Relaxed surfaces of MnTc3O8 (C222)

Miller indices refer to the conventional cell with roughly a = 5.5 Å, b = 9.8 Å, c = 5.5 Å. A slab's termination, or an adsorbate's site, needn't be the most stable one. Unless it was free, the lattice is the bulk crystal's, which may come from another functional.

A (010) slab (3 Mn, 24 O and 9 Tc atoms, net moment 18.5 μB), relaxed in r2SCAN with the first 12 atoms held:
36
Lattice="5.5143 0 0 0 5.5118 0 0 0 26.9598" pbc="T T F"
O 0.01 0.005 11.921
O 2.759 2.764 11.982
Tc 4.139 1.357 12.333
Tc 1.382 4.178 12.333
O 2.755 0.005 12.744
O 0.006 2.764 12.683
O 4.154 1.364 14.331
O 1.39 4.126 14.328
Mn 2.764 0.003 14.683
Tc 0.007 2.746 14.683
O 1.375 1.364 15.036
O 4.139 4.126 15.039
O 2.631 0.043 7.342
O 5.423 2.876 7.343
O 5.356 0.125 7.444
Tc 1.161 1.487 7.575
Tc 4.016 4.328 7.562
O 2.667 2.827 7.922
O 1.353 1.378 9.483
O 4.155 4.169 9.485
Mn 0.012 0.01 9.948
Tc 2.765 2.765 9.903
O 4.107 1.397 10.31
O 1.393 4.14 10.319
O 2.752 5.499 16.622
O 0.011 2.757 16.692
Tc 1.349 1.305 17.029
Tc 4.168 4.19 17.033
O 5.483 0.024 17.275
O 2.747 2.766 17.479
O 1.458 1.32 19.047
O 4.189 4.099 19.051
Mn 5.324 0.225 19.449
Tc 2.808 2.732 19.394
O 3.965 1.587 20.101
O 1.789 3.718 20.315

A (110) slab (6 Mn, 48 O and 18 Tc atoms, net moment 28 μB), relaxed in r2SCAN:
72
Lattice="5.4464 0 0 0 11.0237 0 0 0 28.7196" pbc="T T F"
O 1.702 4.599 7.081
O 4.562 2.879 7.892
O 2.256 9.975 7.961
O 4.575 0.173 8.214
Tc 0.353 4.19 8.168
Mn 2.95 5.326 8.434
O 4.949 5.731 8.715
O 0.121 8.491 8.672
O 2.684 7.277 8.78
O 2.31 1.908 8.956
Tc 4.068 1.415 9.166
Tc 1.826 8.974 9.196
Tc 4.486 7.457 9.812
Tc 1.373 3.309 9.919
O 3.117 4.136 10.164
O 5.446 1.965 10.387
O 3.343 8.938 10.487
O 1.123 10.095 10.623
O 3.616 0.563 10.845
O 0.599 7.385 10.941
O 0.903 4.708 11.206
O 3.789 6.387 11.326
Mn 5.28 0.558 11.842
Tc 2.633 10.198 11.898
Tc 2.724 4.897 12.021
Mn 0.014 6.161 12.192
O 1.561 0.597 12.751
O 4.393 10.253 12.894
O 4.412 4.826 13.096
O 2.403 3.324 13.207
O 1.641 6.02 13.221
O 5.029 2.1 13.256
O 2.301 8.84 13.339
O 5.072 7.454 13.495
Tc 1.301 1.956 14.189
Tc 4.041 8.9 14.346
Tc 4.068 3.388 14.373
Tc 1.361 7.467 14.53
O 3.037 1.942 15.224
O 0.361 3.328 15.38
O 1.022 0.508 15.499
O 3.08 7.612 15.464
O 0.26 8.836 15.513
O 3.697 10.338 15.623
O 3.716 4.741 15.826
O 1.101 6.109 15.968
Mn 2.648 0.649 16.528
Tc 5.385 10.408 16.698
Tc 0.03 4.686 16.821
Mn 2.828 6.069 16.878
O 4.32 0.875 17.393
O 1.76 10.219 17.513
O 2.063 1.873 17.779
O 4.493 6.075 17.874
O 1.54 4.583 18.096
O 4.766 3.426 18.233
O 2.663 7.476 18.333
O 4.992 9.648 18.556
Tc 1.289 8.821 18.801
Tc 3.623 1.945 18.907
Tc 0.836 3.462 19.523
Tc 4.041 6.927 19.554
O 0.353 7.42 19.763
O 5.425 1.765 19.939
O 3.159 0.219 20.005
O 2.541 2.98 20.048
Mn 5.158 10.838 20.286
O 3.533 5.685 20.505
Tc 2.309 9.702 20.552
O 0.406 4.463 20.759
O 3.547 8.391 20.828
O 0.96 10.111 21.639

A (111) slab (4 Mn, 32 O and 12 Tc atoms, net moment 24 μB), relaxed in r2SCAN with the first 20 atoms held:
48
Lattice="5.4464 0 0 -2.7842 7.2826 0 0 0 27.6724" pbc="T T F"
Mn 2.662 3.109 11.584
Tc 1.27 6.76 11.576
O 3.668 1.411 11.701
O 2.275 5.053 11.711
O -1.115 3.753 12.333
O 0.333 0.124 12.353
Tc -0.061 2.084 12.469
Tc -1.453 5.676 12.512
O 1.657 2.746 13.247
O 0.266 6.378 13.245
O -0.455 1.914 14.425
O -1.791 5.573 14.441
Tc 1.27 2.588 15.179
Mn -0.122 6.22 15.187
O 2.275 0.881 15.314
O 0.884 4.522 15.304
O 1.547 6.864 15.935
O 2.995 3.235 15.956
Tc 3.993 1.504 16.114
Tc 2.601 5.195 16.072
O 2.421 3.048 7.256
O 1.148 6.683 7.263
O -0.308 2.014 7.889
O -1.643 5.554 7.868
Tc 4.031 3.627 8.022
Mn -2.753 7.259 7.996
O 1.752 0.681 8.663
O 0.403 4.313 8.713
Tc 0.04 6.284 8.749
Tc 1.378 2.585 8.827
O 3.116 3.26 9.627
O 1.671 6.919 9.694
O 1.01 2.472 10.807
O -0.433 6.092 10.819
O 0.27 2.175 16.879
O -1.136 5.856 16.874
O 3.61 1.37 18.044
O 2.167 5.045 18.023
Mn -0.194 2.025 18.836
O 0.867 0.315 18.949
O -0.531 4.015 18.871
Tc -1.557 5.709 18.876
Tc 2.64 1.057 19.622
Tc 1.21 4.619 19.6
O 1.494 2.675 19.675
O 0.161 6.339 19.749
O 4.288 1.707 20.344
O 2.88 5.214 20.396
